Relaxed structures from a DFT study of Ir(Me-amd) adsorbed on Ir(111)

They can include metastable forms and reference structures, such as a clean host or a free molecule. Learned potentials proposed many of the starting structures, and made any amorphous part.

A slab (C4H9Ir97N2), relaxed in rev-vdW-DF2 with the first 64 atoms held:
112
Lattice="10.9144 0 0 -5.4572 9.4522 0 0 0 30" pbc="T T F"
Ir 1.364 0.788 6
Ir 4.093 0.788 6
Ir 6.822 0.788 6
Ir 9.55 0.788 6
Ir 0 3.151 6
Ir 2.729 3.151 6
Ir 5.457 3.151 6
Ir 8.186 3.151 6
Ir -1.364 5.514 6
Ir 1.364 5.514 6
Ir 4.093 5.514 6
Ir 6.822 5.514 6
Ir -2.729 7.877 6
Ir 0 7.877 6
Ir 2.729 7.877 6
Ir 5.457 7.877 6
Ir 0 0 8.228
Ir 2.729 0 8.228
Ir 5.457 0 8.228
Ir 8.186 0 8.228
Ir -1.364 2.363 8.228
Ir 1.364 2.363 8.228
Ir 4.093 2.363 8.228
Ir 6.822 2.363 8.228
Ir -2.729 4.726 8.228
Ir 0 4.726 8.228
Ir 2.729 4.726 8.228
Ir 5.457 4.726 8.228
Ir -4.093 7.089 8.228
Ir -1.364 7.089 8.228
Ir 1.364 7.089 8.228
Ir 4.093 7.089 8.228
Ir 0 1.575 10.456
Ir 2.729 1.575 10.456
Ir 5.457 1.575 10.456
Ir 8.186 1.575 10.456
Ir -1.364 3.938 10.456
Ir 1.364 3.938 10.456
Ir 4.093 3.938 10.456
Ir 6.822 3.938 10.456
Ir -2.729 6.301 10.456
Ir 0 6.301 10.456
Ir 2.729 6.301 10.456
Ir 5.457 6.301 10.456
Ir -4.093 8.665 10.456
Ir -1.364 8.665 10.456
Ir 1.364 8.665 10.456
Ir 4.093 8.665 10.456
Ir 1.364 0.788 12.684
Ir 4.093 0.788 12.684
Ir 6.822 0.788 12.684
Ir 9.55 0.788 12.684
Ir 0 3.151 12.684
Ir 2.729 3.151 12.684
Ir 5.457 3.151 12.684
Ir 8.186 3.151 12.684
Ir -1.364 5.514 12.684
Ir 1.364 5.514 12.684
Ir 4.093 5.514 12.684
Ir 6.822 5.514 12.684
Ir -2.729 7.877 12.684
Ir 0 7.877 12.684
Ir 2.729 7.877 12.684
Ir 5.457 7.877 12.684
Ir 0.002 0 14.9
Ir 2.731 0.008 14.899
Ir -1.358 2.361 14.897
Ir 1.371 2.378 14.923
Ir 4.097 2.376 14.914
Ir 6.829 2.36 14.896
Ir -2.725 4.724 14.904
Ir 0.015 4.72 14.911
Ir 2.732 4.724 14.895
Ir 5.453 4.725 14.903
Ir -1.355 7.083 14.902
Ir 1.378 7.077 14.916
Ir 4.094 7.076 14.911
Ir 6.82 7.084 14.892
Ir 0.001 9.45 14.901
Ir 2.733 9.45 14.894
Ir 2.748 1.542 17.088
Ir 0.002 1.559 17.086
Ir 5.478 1.555 17.085
Ir 8.203 1.566 17.087
Ir -1.367 3.929 17.085
Ir 4.181 3.882 17.128
Ir 6.842 3.931 17.086
Ir -2.725 6.3 17.086
Ir -0.016 6.314 17.087
Ir 5.489 6.304 17.084
Ir 2.728 6.372 17.129
Ir -4.083 8.653 17.083
Ir -1.362 8.657 17.085
Ir 1.373 8.671 17.082
Ir 4.106 8.66 17.086
Ir 1.301 3.894 17.166
Ir 2.681 4.657 19.02
H 5.658 3.422 20.227
H 3.23 7.835 20.245
H 4.495 2.079 20.341
H 1.474 7.565 20.338
N 3.647 3.947 20.687
N 2.598 5.851 20.687
C 4.778 3.044 20.781
C 2.436 7.289 20.787
C 3.642 5.185 21.213
H 5.493 6.203 21.418
H 5.055 2.884 21.836
H 2.436 7.601 21.844
C 4.71 5.773 22.067
H 5.179 5.01 22.7
H 4.316 6.58 22.697

A slab (C4H9Ir97N2), relaxed in rev-vdW-DF2 with the first 64 atoms held:
112
Lattice="10.9144 0 0 -5.4572 9.4522 0 0 0 30" pbc="T T F"
Ir 1.364 0.788 6
Ir 4.093 0.788 6
Ir 6.822 0.788 6
Ir 9.55 0.788 6
Ir 0 3.151 6
Ir 2.729 3.151 6
Ir 5.457 3.151 6
Ir 8.186 3.151 6
Ir -1.364 5.514 6
Ir 1.364 5.514 6
Ir 4.093 5.514 6
Ir 6.822 5.514 6
Ir -2.729 7.877 6
Ir 0 7.877 6
Ir 2.729 7.877 6
Ir 5.457 7.877 6
Ir 0 0 8.228
Ir 2.729 0 8.228
Ir 5.457 0 8.228
Ir 8.186 0 8.228
Ir -1.364 2.363 8.228
Ir 1.364 2.363 8.228
Ir 4.093 2.363 8.228
Ir 6.822 2.363 8.228
Ir -2.729 4.726 8.228
Ir 0 4.726 8.228
Ir 2.729 4.726 8.228
Ir 5.457 4.726 8.228
Ir -4.093 7.089 8.228
Ir -1.364 7.089 8.228
Ir 1.364 7.089 8.228
Ir 4.093 7.089 8.228
Ir 0 1.575 10.456
Ir 2.729 1.575 10.456
Ir 5.457 1.575 10.456
Ir 8.186 1.575 10.456
Ir -1.364 3.938 10.456
Ir 1.364 3.938 10.456
Ir 4.093 3.938 10.456
Ir 6.822 3.938 10.456
Ir -2.729 6.301 10.456
Ir 0 6.301 10.456
Ir 2.729 6.301 10.456
Ir 5.457 6.301 10.456
Ir -4.093 8.665 10.456
Ir -1.364 8.665 10.456
Ir 1.364 8.665 10.456
Ir 4.093 8.665 10.456
Ir 1.364 0.788 12.684
Ir 4.093 0.788 12.684
Ir 6.822 0.788 12.684
Ir 9.55 0.788 12.684
Ir 0 3.151 12.684
Ir 2.729 3.151 12.684
Ir 5.457 3.151 12.684
Ir 8.186 3.151 12.684
Ir -1.364 5.514 12.684
Ir 1.364 5.514 12.684
Ir 4.093 5.514 12.684
Ir 6.822 5.514 12.684
Ir -2.729 7.877 12.684
Ir 0 7.877 12.684
Ir 2.729 7.877 12.684
Ir 5.457 7.877 12.684
Ir 0.003 0 14.901
Ir 6.811 2.35 14.923
Ir 1.374 2.358 14.902
Ir 4.106 2.353 14.91
Ir 9.545 2.357 14.899
Ir -2.728 4.724 14.9
Ir 0.004 4.73 14.892
Ir 2.732 4.724 14.904
Ir 5.463 4.722 14.897
Ir -4.089 7.087 14.895
Ir -1.353 7.095 14.91
Ir 1.363 7.093 14.903
Ir 4.1 7.084 14.896
Ir -2.711 9.446 14.917
Ir 0.003 9.45 14.895
Ir 2.72 9.443 14.914
Ir 0.008 1.577 17.085
Ir 2.71 1.583 17.087
Ir 8.225 1.575 17.088
Ir -1.349 3.935 17.083
Ir 1.368 3.936 17.086
Ir 4.1 3.945 17.085
Ir 6.837 3.945 17.086
Ir -2.718 6.293 17.086
Ir 0.014 6.273 17.083
Ir 2.746 6.287 17.085
Ir 5.475 6.291 17.087
Ir -1.422 8.63 17.131
Ir 1.459 8.615 17.126
Ir -4.093 8.653 17.083
Ir 4.123 8.657 17.084
Ir 5.463 1.652 17.166
Ir 5.512 0.076 19.022
H -2.329 7.368 20.25
H 2.697 7.672 20.218
H 3.209 9.373 20.324
H -3.043 8.994 20.362
N -0.99 8.96 20.694
N 1.18 9.089 20.682
C -2.29 8.327 20.799
C 2.548 8.618 20.769
C 0.134 8.431 21.211
H 0.256 6.321 21.411
H 2.837 8.474 21.823
H -2.545 8.149 21.857
C 0.213 7.211 22.062
H -0.671 7.116 22.704
H 1.117 7.218 22.683

A slab (C4H9Ir97N2), relaxed in rev-vdW-DF2 with the first 64 atoms held:
112
Lattice="10.9144 0 0 -5.4572 9.4522 0 0 0 30" pbc="T T F"
Ir 1.364 0.788 6
Ir 4.093 0.788 6
Ir 6.822 0.788 6
Ir 9.55 0.788 6
Ir 0 3.151 6
Ir 2.729 3.151 6
Ir 5.457 3.151 6
Ir 8.186 3.151 6
Ir -1.364 5.514 6
Ir 1.364 5.514 6
Ir 4.093 5.514 6
Ir 6.822 5.514 6
Ir -2.729 7.877 6
Ir 0 7.877 6
Ir 2.729 7.877 6
Ir 5.457 7.877 6
Ir 0 0 8.228
Ir 2.729 0 8.228
Ir 5.457 0 8.228
Ir 8.186 0 8.228
Ir -1.364 2.363 8.228
Ir 1.364 2.363 8.228
Ir 4.093 2.363 8.228
Ir 6.822 2.363 8.228
Ir -2.729 4.726 8.228
Ir 0 4.726 8.228
Ir 2.729 4.726 8.228
Ir 5.457 4.726 8.228
Ir -4.093 7.089 8.228
Ir -1.364 7.089 8.228
Ir 1.364 7.089 8.228
Ir 4.093 7.089 8.228
Ir 0 1.575 10.456
Ir 2.729 1.575 10.456
Ir 5.457 1.575 10.456
Ir 8.186 1.575 10.456
Ir -1.364 3.938 10.456
Ir 1.364 3.938 10.456
Ir 4.093 3.938 10.456
Ir 6.822 3.938 10.456
Ir -2.729 6.301 10.456
Ir 0 6.301 10.456
Ir 2.729 6.301 10.456
Ir 5.457 6.301 10.456
Ir -4.093 8.665 10.456
Ir -1.364 8.665 10.456
Ir 1.364 8.665 10.456
Ir 4.093 8.665 10.456
Ir 1.364 0.788 12.684
Ir 4.093 0.788 12.684
Ir 6.822 0.788 12.684
Ir 9.55 0.788 12.684
Ir 0 3.151 12.684
Ir 2.729 3.151 12.684
Ir 5.457 3.151 12.684
Ir 8.186 3.151 12.684
Ir -1.364 5.514 12.684
Ir 1.364 5.514 12.684
Ir 4.093 5.514 12.684
Ir 6.822 5.514 12.684
Ir -2.729 7.877 12.684
Ir 0 7.877 12.684
Ir 2.729 7.877 12.684
Ir 5.457 7.877 12.684
Ir 2.737 0.014 14.921
Ir 5.462 0.012 14.914
Ir -1.363 2.361 14.904
Ir 1.376 2.365 14.903
Ir 4.095 2.362 14.893
Ir 6.813 2.353 14.914
Ir 0.006 4.723 14.895
Ir 2.733 4.715 14.903
Ir 5.449 4.712 14.921
Ir 8.182 4.718 14.899
Ir -4.089 7.087 14.898
Ir -1.359 7.097 14.899
Ir 1.367 7.089 14.904
Ir 4.097 7.087 14.896
Ir -5.453 9.45 14.896
Ir 2.734 9.449 14.898
Ir 2.677 1.53 17.13
Ir 0.008 1.564 17.082
Ir 8.218 1.568 17.087
Ir -1.35 3.935 17.084
Ir 1.353 3.945 17.081
Ir 6.856 3.948 17.088
Ir 4.107 4.006 17.129
Ir -2.715 6.294 17.084
Ir 0.01 6.291 17.084
Ir 2.742 6.301 17.082
Ir 5.474 6.306 17.084
Ir -4.088 8.648 17.084
Ir -1.356 8.63 17.088
Ir 1.387 8.64 17.087
Ir 4.106 8.657 17.088
Ir 5.552 1.521 17.164
Ir 4.199 2.305 19.024
H 1.204 1.136 20.255
H 3.749 5.49 20.251
H 5.498 5.173 20.35
H -3.12 9.22 20.352
N 3.229 1.614 20.695
N 4.325 3.491 20.693
C 2.081 0.737 20.798
C 4.527 4.922 20.795
C 3.273 2.848 21.23
H 1.454 3.916 21.483
H 1.811 0.58 21.855
H 4.531 5.235 21.852
C 2.237 3.454 22.11
H 1.758 2.696 22.741
H 2.665 4.24 22.745

A slab (C4H9Ir97N2), relaxed in rev-vdW-DF2 with the first 64 atoms held:
112
Lattice="10.9144 0 0 -5.4572 9.4522 0 0 0 30" pbc="T T F"
Ir 1.364 0.788 6
Ir 4.093 0.788 6
Ir 6.822 0.788 6
Ir 9.55 0.788 6
Ir 0 3.151 6
Ir 2.729 3.151 6
Ir 5.457 3.151 6
Ir 8.186 3.151 6
Ir -1.364 5.514 6
Ir 1.364 5.514 6
Ir 4.093 5.514 6
Ir 6.822 5.514 6
Ir -2.729 7.877 6
Ir 0 7.877 6
Ir 2.729 7.877 6
Ir 5.457 7.877 6
Ir 0 0 8.228
Ir 2.729 0 8.228
Ir 5.457 0 8.228
Ir 8.186 0 8.228
Ir -1.364 2.363 8.228
Ir 1.364 2.363 8.228
Ir 4.093 2.363 8.228
Ir 6.822 2.363 8.228
Ir -2.729 4.726 8.228
Ir 0 4.726 8.228
Ir 2.729 4.726 8.228
Ir 5.457 4.726 8.228
Ir -4.093 7.089 8.228
Ir -1.364 7.089 8.228
Ir 1.364 7.089 8.228
Ir 4.093 7.089 8.228
Ir 0 1.575 10.456
Ir 2.729 1.575 10.456
Ir 5.457 1.575 10.456
Ir 8.186 1.575 10.456
Ir -1.364 3.938 10.456
Ir 1.364 3.938 10.456
Ir 4.093 3.938 10.456
Ir 6.822 3.938 10.456
Ir -2.729 6.301 10.456
Ir 0 6.301 10.456
Ir 2.729 6.301 10.456
Ir 5.457 6.301 10.456
Ir -4.093 8.665 10.456
Ir -1.364 8.665 10.456
Ir 1.364 8.665 10.456
Ir 4.093 8.665 10.456
Ir 1.364 0.788 12.684
Ir 4.093 0.788 12.684
Ir 6.822 0.788 12.684
Ir 9.55 0.788 12.684
Ir 0 3.151 12.684
Ir 2.729 3.151 12.684
Ir 5.457 3.151 12.684
Ir 8.186 3.151 12.684
Ir -1.364 5.514 12.684
Ir 1.364 5.514 12.684
Ir 4.093 5.514 12.684
Ir 6.822 5.514 12.684
Ir -2.729 7.877 12.684
Ir 0 7.877 12.684
Ir 2.729 7.877 12.684
Ir 5.457 7.877 12.684
Ir 0.006 0.001 14.905
Ir 2.732 0.004 14.905
Ir 5.46 -0.001 14.903
Ir -1.356 2.361 14.904
Ir 1.373 2.36 14.907
Ir 4.087 2.359 14.912
Ir 6.82 2.361 14.903
Ir -2.726 4.726 14.897
Ir 0.005 4.721 14.898
Ir 2.731 4.717 14.909
Ir 5.455 4.717 14.901
Ir -4.091 7.088 14.895
Ir -1.362 7.089 14.898
Ir 1.368 7.086 14.9
Ir 4.096 7.085 14.902
Ir 2.732 9.45 14.898
Ir -0.01 1.567 17.09
Ir 5.5 1.563 17.09
Ir 8.201 1.567 17.083
Ir -1.36 3.935 17.078
Ir 6.837 3.934 17.078
Ir 1.355 3.977 17.143
Ir 4.113 3.962 17.141
Ir -2.721 6.298 17.08
Ir 0.008 6.295 17.077
Ir 2.739 6.327 17.085
Ir 5.471 6.291 17.08
Ir -4.079 8.659 17.08
Ir -1.357 8.656 17.079
Ir 1.376 8.659 17.086
Ir 4.108 8.659 17.087
Ir 2.756 1.532 17.198
Ir 2.689 3.031 19.109
H 0.102 5.005 20.218
H 5.092 5.209 20.237
H -0.459 3.319 20.351
H 5.79 3.577 20.375
N 1.571 3.554 20.74
N 3.745 3.639 20.747
C 0.215 4.066 20.791
C 5.053 4.263 20.809
C 2.629 4.232 21.219
H 2.559 6.354 21.219
H -0.086 4.24 21.837
H 5.329 4.462 21.858
C 2.576 5.527 21.951
H 1.669 5.601 22.563
H 3.459 5.662 22.588

A slab (C4H9Ir97N2), relaxed in rev-vdW-DF2 with the first 64 atoms held:
112
Lattice="10.9144 0 0 -5.4572 9.4522 0 0 0 30" pbc="T T F"
Ir 1.364 0.788 6
Ir 4.093 0.788 6
Ir 6.822 0.788 6
Ir 9.55 0.788 6
Ir 0 3.151 6
Ir 2.729 3.151 6
Ir 5.457 3.151 6
Ir 8.186 3.151 6
Ir -1.364 5.514 6
Ir 1.364 5.514 6
Ir 4.093 5.514 6
Ir 6.822 5.514 6
Ir -2.729 7.877 6
Ir 0 7.877 6
Ir 2.729 7.877 6
Ir 5.457 7.877 6
Ir 0 0 8.228
Ir 2.729 0 8.228
Ir 5.457 0 8.228
Ir 8.186 0 8.228
Ir -1.364 2.363 8.228
Ir 1.364 2.363 8.228
Ir 4.093 2.363 8.228
Ir 6.822 2.363 8.228
Ir -2.729 4.726 8.228
Ir 0 4.726 8.228
Ir 2.729 4.726 8.228
Ir 5.457 4.726 8.228
Ir -4.093 7.089 8.228
Ir -1.364 7.089 8.228
Ir 1.364 7.089 8.228
Ir 4.093 7.089 8.228
Ir 0 1.575 10.456
Ir 2.729 1.575 10.456
Ir 5.457 1.575 10.456
Ir 8.186 1.575 10.456
Ir -1.364 3.938 10.456
Ir 1.364 3.938 10.456
Ir 4.093 3.938 10.456
Ir 6.822 3.938 10.456
Ir -2.729 6.301 10.456
Ir 0 6.301 10.456
Ir 2.729 6.301 10.456
Ir 5.457 6.301 10.456
Ir -4.093 8.665 10.456
Ir -1.364 8.665 10.456
Ir 1.364 8.665 10.456
Ir 4.093 8.665 10.456
Ir 1.364 0.788 12.684
Ir 4.093 0.788 12.684
Ir 6.822 0.788 12.684
Ir 9.55 0.788 12.684
Ir 0 3.151 12.684
Ir 2.729 3.151 12.684
Ir 5.457 3.151 12.684
Ir 8.186 3.151 12.684
Ir -1.364 5.514 12.684
Ir 1.364 5.514 12.684
Ir 4.093 5.514 12.684
Ir 6.822 5.514 12.684
Ir -2.729 7.877 12.684
Ir 0 7.877 12.684
Ir 2.729 7.877 12.684
Ir 5.457 7.877 12.684
Ir 0.005 0.008 14.899
Ir 2.731 0 14.904
Ir -1.356 2.377 14.921
Ir 1.369 2.375 14.915
Ir 4.098 2.36 14.898
Ir 6.826 2.36 14.896
Ir -2.717 4.727 14.903
Ir 0.002 4.725 14.893
Ir 2.721 4.717 14.914
Ir 5.458 4.724 14.904
Ir -4.087 7.085 14.895
Ir -1.36 7.078 14.903
Ir 1.356 7.075 14.922
Ir 4.089 7.081 14.899
Ir 0.004 9.45 14.896
Ir 2.732 9.45 14.898
Ir 0.009 1.541 17.088
Ir 2.752 1.551 17.087
Ir 5.47 1.567 17.088
Ir 8.19 1.558 17.084
Ir -1.417 3.892 17.129
Ir 4.125 3.931 17.087
Ir 6.829 3.927 17.082
Ir -2.74 6.308 17.081
Ir 2.762 6.311 17.088
Ir 5.472 6.298 17.084
Ir 0.014 6.368 17.131
Ir -4.083 8.653 17.084
Ir -1.351 8.663 17.082
Ir 1.381 8.668 17.084
Ir 4.107 8.656 17.084
Ir 1.459 3.884 17.163
Ir 0.101 4.658 19.024
H 9.211 2.076 20.346
H 8.047 3.419 20.253
H -0.413 7.828 20.264
H 1.342 7.548 20.36
N -0.853 3.942 20.692
N 0.205 5.84 20.698
C 8.933 3.039 20.794
C 0.377 7.275 20.805
C -0.833 5.173 21.234
H -2.673 6.201 21.5
H 8.668 2.873 21.852
H 0.375 7.584 21.863
C -1.878 5.753 22.122
H -2.338 4.98 22.75
H -1.464 6.544 22.759
